Relaxed structures from a DFT study of S on W's site at the 1/2⟨111⟩ edge dislocation in W (Im-3m)

They can include metastable forms and reference structures, such as a clean host or a free molecule. Learned potentials proposed many of the starting structures, and made any amorphous part.

The defect in the dipole's cell (SW608), relaxed in PBEsol with the first 426 atoms held:
609
Lattice="39.8148 0 0 0.4843 31.2347 -2.5757 0 0 7.7272" pbc="T T T"
W 19.298 15.622 -1.289
W 0.711 15.689 -1.291
W 3.355 15.82 -1.294
W 16.659 15.759 -1.286
W 6.01 15.929 -1.294
W 14.012 15.882 -1.284
W 8.679 15.984 -1.291
W 11.351 15.967 -1.287
W 0.592 20.234 -1.29
W 3.272 20.339 -1.292
W 16.762 20.297 -1.286
W 5.967 20.417 -1.292
W 11.377 20.444 -1.288
W 14.076 20.389 -1.286
W 8.672 20.455 -1.29
W 0.388 24.712 -1.285
W 3.152 24.807 -1.289
W 16.925 24.777 -1.291
W 5.909 24.88 -1.291
W 8.663 24.918 -1.29
W 11.415 24.911 -1.289
W 14.168 24.861 -1.289
W 37.164 28.962 -1.287
W 40.011 29.091 -1.287
W 3.028 29.21 -1.289
W 17.08 29.177 -1.29
W 5.849 29.31 -1.29
W 14.257 29.289 -1.29
W 8.653 29.368 -1.291
W 11.45 29.361 -1.29
W 5.374 9.097 -0.057
W 7.901 9.272 -0.063
W 0.574 0.068 -0.001
W 17.627 0.074 -0.002
W 3.426 0.197 -0.001
W 14.772 0.211 -0.003
W 6.273 0.311 -0.003
W 11.928 0.324 0
W 9.102 0.365 -0.002
W 26.237 4.12 -0.001
W 29.012 4.095 0
W 31.789 4.123 0.001
W 23.455 4.192 0
W 34.573 4.195 0
W 20.657 4.295 0.002
W 37.372 4.295 -0.003
W 0.37 4.408 -0.006
W 17.84 4.415 0.005
W 3.21 4.536 -0.01
W 14.991 4.553 0.006
W 6.105 4.687 -0.01
W 12.079 4.715 -0.001
W 9.093 4.819 0
W 23.569 8.638 -0.002
W 26.292 8.576 -0.002
W 29.019 8.553 -0.001
W 31.748 8.574 0.001
W 34.474 8.634 0.002
W 20.855 8.729 0.001
W 37.193 8.722 -0.002
W 18.154 8.838 0.008
W 39.901 8.827 -0.008
W 2.76 8.949 -0.023
W 15.489 8.968 0.026
W 10.375 9.293 0.041
W 34.39 13.124 0.003
W 37.052 13.234 0.002
W 21.007 13.252 -0.003
W 18.364 13.384 -0.001
W 39.701 13.363 0
W 2.523 13.502 -0.004
W 15.731 13.528 0.002
W 5.157 13.643 -0.005
W 7.801 13.742 -0.004
W 13.098 13.666 0.002
W 10.452 13.753 0
W 39.592 17.923 -0.003
W 2.43 18.047 -0.005
W 5.097 18.148 -0.005
W 15.82 18.071 0.002
W 7.779 18.21 -0.003
W 10.468 18.217 0
W 13.151 18.166 0.002
W 39.41 22.452 0.003
W 2.308 22.552 -0.002
W 5.031 22.632 -0.004
W 15.933 22.578 -0.001
W 7.758 22.681 -0.003
W 10.486 22.687 -0.001
W 13.212 22.651 0
W 39.164 26.873 0.003
W 2.158 26.983 0
W 16.072 27.02 -0.002
W 4.952 27.076 -0.002
W 7.733 27.134 -0.003
W 10.508 27.145 -0.002
W 13.285 27.104 -0.001
W 36.119 31.087 -0.002
W 38.972 31.217 -0.001
W 12.895 9.13 0.063
W 7.845 6.914 1.249
W 25.276 1.925 1.288
W 30.875 1.887 1.288
W 22.458 2.027 1.288
W 33.685 1.962 1.288
W 36.509 2.071 1.286
W 19.623 2.152 1.289
W 39.346 2.193 1.285
W 2.385 2.325 1.284
W 16.77 2.29 1.288
W 13.895 2.44 1.286
W 5.261 2.468 1.286
W 8.141 2.579 1.282
W 11.014 2.568 1.288
W 28.098 6.325 1.287
W 30.85 6.332 1.288
W 22.591 6.436 1.289
W 25.346 6.362 1.287
W 33.605 6.383 1.288
W 19.829 6.534 1.292
W 36.365 6.465 1.286
W 17.058 6.646 1.3
W 39.13 6.564 1.281
W 2.091 6.674 1.271
W 4.908 6.789 1.259
W 14.248 6.765 1.31
W 11.331 6.902 1.325
W 25.418 10.831 1.284
W 28.12 10.79 1.286
W 30.826 10.796 1.288
W 33.528 10.847 1.29
W 22.728 10.913 1.284
W 36.219 10.936 1.29
W 20.054 11.022 1.287
W 38.894 11.047 1.287
W 17.401 11.149 1.293
W 1.731 11.175 1.279
W 4.355 11.326 1.27
W 14.775 11.3 1.302
W 6.958 11.479 1.267
W 9.565 11.543 1.288
W 12.173 11.461 1.306
W 38.766 15.598 1.287
W 1.592 15.734 1.284
W 17.539 15.714 1.289
W 14.896 15.844 1.292
W 4.239 15.86 1.281
W 12.24 15.945 1.29
W 6.899 15.955 1.283
W 9.57 15.986 1.287
W 1.483 20.271 1.284
W 4.169 20.369 1.283
W 6.868 20.435 1.285
W 12.278 20.431 1.289
W 14.973 20.361 1.29
W 9.574 20.457 1.287
W 1.309 24.746 1.289
W 4.072 24.835 1.286
W 15.086 24.836 1.286
W 6.828 24.898 1.285
W 9.58 24.921 1.286
W 12.332 24.899 1.287
W 38.115 29.006 1.289
W 1.141 29.131 1.288
W 18.025 29.135 1.285
W 3.97 29.246 1.286
W 6.786 29.336 1.285
W 12.383 29.343 1.285
W 15.196 29.255 1.286
W 9.586 29.374 1.285
W 3.644 8.994 2.544
W 6.228 9.16 2.504
W 8.746 9.3 2.54
W 18.579 0.028 2.575
W 1.525 0.112 2.575
W 4.377 0.238 2.574
W 15.724 0.166 2.573
W 7.218 0.338 2.571
W 12.874 0.291 2.574
W 10.042 0.362 2.574
W 27.163 4.106 2.575
W 29.937 4.099 2.576
W 32.716 4.143 2.576
W 24.384 4.164 2.575
W 35.505 4.226 2.575
W 21.591 4.258 2.577
W 38.308 4.331 2.572
W 1.313 4.449 2.568
W 18.781 4.373 2.579
W 15.946 4.505 2.583
W 4.167 4.583 2.566
W 7.089 4.737 2.574
W 13.058 4.661 2.581
W 10.076 4.81 2.566
W 24.476 8.614 2.573
W 27.2 8.563 2.574
W 29.928 8.555 2.576
W 32.656 8.59 2.577
W 21.758 8.696 2.575
W 35.381 8.661 2.577
W 19.052 8.8 2.581
W 38.098 8.755 2.572
W 0.982 8.865 2.564
W 16.375 8.921 2.593
W 13.754 9.07 2.625
W 11.222 9.255 2.642
W 21.891 13.211 2.572
W 35.28 13.158 2.579
W 19.244 13.339 2.574
W 37.936 13.276 2.577
W 0.766 13.408 2.574
W 16.608 13.479 2.577
W 3.401 13.55 2.571
W 13.976 13.623 2.578
W 6.037 13.683 2.571
W 11.336 13.732 2.577
W 8.685 13.758 2.573
W 0.66 17.966 2.572
W 16.705 18.033 2.577
W 3.317 18.084 2.57
W 14.043 18.138 2.578
W 5.99 18.174 2.571
W 8.675 18.219 2.573
W 11.364 18.205 2.576
W 0.498 22.487 2.577
W 16.838 22.548 2.574
W 3.215 22.581 2.572
W 14.12 22.63 2.576
W 5.939 22.653 2.572
W 8.667 22.688 2.573
W 11.395 22.68 2.575
W 40.102 26.911 2.577
W 3.09 27.016 2.574
W 17.005 26.986 2.572
W 5.88 27.1 2.573
W 8.658 27.144 2.573
W 11.433 27.137 2.574
W 14.212 27.08 2.574
W 37.07 31.13 2.574
W 20.015 31.216 2.575
W 3.022 6.712 3.841
W 5.87 6.835 3.829
W 5.223 11.382 3.842
W 7.826 11.514 3.846
W 31.81 1.906 3.864
W 23.399 1.989 3.863
W 34.625 1.996 3.863
W 20.57 2.109 3.864
W 37.454 2.111 3.861
W 0.48 2.236 3.86
W 17.724 2.243 3.864
W 3.342 2.372 3.86
W 14.856 2.39 3.862
W 6.223 2.512 3.862
W 11.973 2.532 3.86
W 9.099 2.584 3.859
W 26.263 6.345 3.862
W 29.015 6.322 3.863
W 31.768 6.345 3.864
W 23.51 6.408 3.863
W 34.524 6.407 3.863
W 20.75 6.499 3.866
W 37.286 6.497 3.86
W 0.238 6.599 3.854
W 17.984 6.607 3.872
W 15.193 6.724 3.884
W 8.96 6.919 3.85
W 12.319 6.864 3.899
W 26.318 10.813 3.861
W 29.022 10.786 3.862
W 31.728 10.808 3.864
W 23.624 10.882 3.859
W 34.427 10.874 3.866
W 20.943 10.983 3.861
W 37.113 10.971 3.865
W 18.283 11.105 3.866
W 39.78 11.088 3.86
W 2.609 11.222 3.852
W 15.648 11.246 3.874
W 13.041 11.413 3.883
W 10.437 11.53 3.874
W 37.005 15.508 3.865
W 39.646 15.643 3.862
W 18.419 15.668 3.863
W 2.473 15.778 3.858
W 15.778 15.802 3.867
W 5.124 15.897 3.857
W 13.127 15.916 3.867
W 7.788 15.974 3.86
W 10.46 15.981 3.864
W 39.518 20.195 3.863
W 2.377 20.306 3.859
W 15.868 20.331 3.865
W 5.068 20.395 3.859
W 7.77 20.447 3.861
W 13.178 20.412 3.865
W 10.476 20.453 3.863
W 39.28 24.678 3.868
W 2.231 24.778 3.863
W 16.005 24.808 3.861
W 4.99 24.859 3.861
W 7.746 24.911 3.861
W 10.498 24.919 3.862
W 13.25 24.882 3.862
W 39.063 29.049 3.864
W 18.971 29.092 3.86
W 2.086 29.171 3.863
W 16.137 29.217 3.861
W 4.91 29.28 3.861
W 13.319 29.319 3.861
W 7.72 29.356 3.861
W 10.518 29.371 3.861
W 16.676 0.12 5.149
W 5.325 0.277 5.149
W 13.822 0.253 5.149
W 8.161 0.356 5.148
W 36.438 4.259 5.149
W 39.246 4.369 5.146
W 2.259 4.491 5.142
W 5.133 4.634 5.141
W 11.078 4.768 5.137
W 25.384 8.593 5.149
W 39.001 8.79 5.146
W 1.873 8.905 5.135
W 4.513 9.043 5.108
W 7.064 9.223 5.073
W 20.125 13.295 5.148
W 1.645 13.455 5.149
W 4.278 13.598 5.146
W 6.918 13.717 5.147
W 38.711 17.879 5.149
W 1.544 18.008 5.147
W 4.206 18.118 5.146
W 6.884 18.195 5.147
W 4.122 22.608 5.147
W 6.848 22.669 5.148
W 17.939 26.949 5.147
W 6.806 27.119 5.148
W 9.583 27.148 5.149
W 15.141 27.052 5.149
W 39.438 0.025 5.15
W 2.475 0.155 5.151
W 10.984 0.347 5.151
W 25.311 4.14 5.151
W 28.088 4.098 5.151
W 30.863 4.108 5.152
W 22.524 4.224 5.152
W 33.644 4.167 5.151
W 19.72 4.334 5.154
W 16.896 4.459 5.158
W 14.028 4.606 5.156
W 8.095 4.783 5.159
W 28.11 8.556 5.15
W 30.838 8.562 5.152
W 33.565 8.611 5.153
W 22.663 8.666 5.15
W 36.287 8.69 5.151
W 19.952 8.763 5.154
W 17.263 8.878 5.163
W 14.616 9.017 5.187
W 12.057 9.2 5.225
W 9.556 9.3 5.156
W 36.167 13.195 5.154
W 38.819 13.319 5.152
W 17.486 13.431 5.151
W 14.854 13.577 5.154
W 12.218 13.703 5.154
W 9.568 13.762 5.15
W 17.589 17.992 5.153
W 14.932 18.106 5.154
W 9.572 18.221 5.15
W 12.259 18.189 5.153
W 1.403 22.52 5.151
W 15.027 22.606 5.151
W 9.577 22.69 5.15
W 12.304 22.668 5.151
W 38.225 26.834 5.155
W 1.223 26.947 5.152
W 4.022 27.047 5.15
W 12.358 27.123 5.15
W 35.168 31.045 5.15
W 20.968 31.17 5.151
W 38.021 31.173 5.15
W 29.943 1.875 6.44
W 32.746 1.932 6.439
W 24.338 1.955 6.439
W 35.567 2.032 6.438
W 21.515 2.067 6.44
W 18.675 2.197 6.44
W 38.399 2.151 6.436
W 1.431 2.28 6.436
W 15.814 2.339 6.439
W 4.301 2.42 6.437
W 12.933 2.49 6.436
W 7.182 2.55 6.436
W 10.057 2.582 6.439
W 27.181 6.332 6.438
W 29.933 6.325 6.439
W 24.428 6.383 6.439
W 32.686 6.362 6.44
W 35.444 6.435 6.438
W 21.671 6.467 6.441
W 38.208 6.53 6.435
W 1.163 6.636 6.426
W 18.907 6.569 6.446
W 3.961 6.749 6.413
W 6.849 6.882 6.393
W 27.219 10.799 6.437
W 29.924 10.788 6.439
W 32.629 10.825 6.441
W 21.835 10.947 6.436
W 24.52 10.855 6.435
W 35.324 10.903 6.442
W 38.005 11.008 6.439
W 0.849 11.131 6.433
W 19.167 11.063 6.44
W 16.523 11.196 6.447
W 3.483 11.273 6.424
W 6.089 11.435 6.417
W 8.694 11.537 6.429
W 37.886 15.553 6.44
W 16.128 6.685 6.456
W 13.293 6.811 6.466
W 10.273 6.922 6.451
W 13.906 11.357 6.457
W 11.304 11.501 6.455
W 27.284 19.709 -1.313
W 29.868 19.67 -1.269
W 32.463 19.842 -1.271
W 24.686 19.862 -1.325
W 22.074 20.041 -1.307
W 35.083 19.988 -1.276
W 37.732 20.117 -1.285
W 19.429 20.183 -1.294
W 25.346 24.386 -1.32
W 31.784 24.369 -1.252
W 22.497 24.549 -1.31
W 34.643 24.493 -1.262
W 37.428 24.602 -1.277
W 19.699 24.674 -1.298
W 25.684 28.733 -1.283
W 28.56 28.664 -1.279
W 31.435 28.714 -1.285
W 34.31 28.834 -1.285
W 22.8 28.889 -1.288
W 19.929 29.042 -1.29
W 28.778 24.4 -1.227
W 26.498 21.986 -0.064
W 23.972 22.206 -0.06
W 29.026 13.02 -0.001
W 23.662 13.131 -0.007
W 26.339 13.05 -0.005
W 31.714 13.051 0.002
W 26.378 17.533 -0.02
W 29.026 17.465 0.005
W 31.668 17.535 0.008
W 23.738 17.654 -0.012
W 34.303 17.664 0.003
W 21.107 17.809 -0.007
W 36.942 17.796 0.001
W 18.47 17.949 0
W 28.967 21.932 0.038
W 34.034 22.214 0.032
W 36.699 22.339 0.014
W 21.336 22.363 -0.021
W 18.648 22.482 -0.006
W 27.577 26.449 0.017
W 30.58 26.5 0.013
W 24.609 26.607 -0.003
W 33.488 26.625 0.013
W 21.724 26.773 -0.006
W 36.345 26.752 0.01
W 18.883 26.909 -0.005
W 27.613 30.892 0.003
W 30.44 30.894 0.004
W 24.78 30.98 -0.001
W 33.277 30.974 0.001
W 21.928 31.116 0
W 31.462 22.04 0.064
W 28.076 1.872 1.289
W 25.465 15.313 1.279
W 28.135 15.255 1.285
W 30.81 15.27 1.291
W 22.814 15.434 1.279
W 33.472 15.355 1.293
W 36.12 15.472 1.29
W 20.176 15.574 1.285
W 28.141 19.684 1.281
W 30.743 19.741 1.309
W 25.535 19.803 1.257
W 33.34 19.886 1.309
W 22.938 19.981 1.265
W 35.965 20.032 1.299
W 20.311 20.138 1.279
W 38.621 20.157 1.29
W 17.653 20.261 1.288
W 29.8 24.323 1.339
W 26.337 24.357 1.262
W 32.747 24.417 1.317
W 23.437 24.503 1.271
W 35.575 24.53 1.311
W 20.626 24.635 1.274
W 38.356 24.638 1.295
W 17.851 24.745 1.283
W 26.641 28.696 1.294
W 29.514 28.659 1.295
W 23.764 28.832 1.29
W 32.395 28.752 1.292
W 35.265 28.877 1.291
W 20.885 28.993 1.287
W 27.333 21.96 2.508
W 24.83 22.13 2.506
W 22.228 22.315 2.549
W 27.234 13.033 2.572
W 29.923 13.024 2.575
W 24.553 13.101 2.569
W 32.609 13.071 2.579
W 27.249 17.486 2.563
W 29.899 17.497 2.586
W 24.614 17.601 2.561
W 32.546 17.578 2.582
W 35.183 17.708 2.581
W 21.984 17.758 2.568
W 37.823 17.839 2.576
W 19.35 17.904 2.574
W 29.782 21.939 2.621
W 32.293 22.117 2.646
W 34.912 22.258 2.605
W 19.548 22.445 2.567
W 37.597 22.376 2.587
W 28.566 26.419 2.589
W 25.595 26.538 2.586
W 31.554 26.535 2.589
W 22.68 26.72 2.572
W 34.444 26.667 2.588
W 37.287 26.792 2.583
W 19.825 26.868 2.57
W 25.726 30.941 2.576
W 28.556 30.881 2.578
W 31.384 30.914 2.577
W 34.226 31.011 2.576
W 22.88 31.068 2.577
W 26.424 19.736 3.831
W 23.815 19.925 3.839
W 24.396 24.439 3.845
W 21.555 24.593 3.848
W 26.211 1.897 3.865
W 29.009 1.871 3.865
W 26.355 15.284 3.856
W 29.026 15.252 3.862
W 31.696 15.296 3.864
W 23.697 15.39 3.855
W 34.355 15.393 3.867
W 21.055 15.527 3.859
W 29 19.706 3.879
W 31.593 19.796 3.895
W 34.201 19.943 3.883
W 21.194 20.092 3.851
W 36.846 20.076 3.872
W 18.543 20.223 3.862
W 27.389 24.29 3.887
W 30.824 24.33 3.917
W 33.696 24.457 3.898
W 36.503 24.564 3.88
W 18.776 24.711 3.857
W 27.6 28.669 3.866
W 30.478 28.686 3.863
W 24.724 28.78 3.868
W 33.354 28.79 3.867
W 21.841 28.942 3.864
W 36.218 28.92 3.866
W 25.783 22.045 5.035
W 28.13 13.023 5.149
W 25.445 13.073 5.146
W 22.776 13.17 5.146
W 28.138 17.474 5.145
W 25.489 17.551 5.138
W 22.859 17.706 5.141
W 20.229 17.858 5.148
W 23.124 22.262 5.11
W 20.452 22.406 5.138
W 17.746 22.517 5.147
W 29.576 26.474 5.138
W 23.642 26.665 5.146
W 20.771 26.822 5.145
W 30.82 13.034 5.152
W 33.5 13.099 5.154
W 30.791 17.498 5.153
W 33.427 17.619 5.156
W 36.063 17.752 5.154
W 30.402 22.005 5.237
W 33.109 22.174 5.2
W 35.789 22.3 5.171
W 38.497 22.414 5.158
W 26.585 26.485 5.17
W 32.523 26.579 5.168
W 35.397 26.711 5.163
W 26.672 30.912 5.152
W 29.496 30.883 5.155
W 32.329 30.942 5.153
W 23.831 31.023 5.152
S 28.07 22.397 5.47
W 27.144 1.881 6.44
W 27.246 15.268 6.433
W 29.919 15.254 6.44
W 32.585 15.322 6.443
W 24.582 15.353 6.432
W 35.238 15.431 6.442
W 21.934 15.481 6.433
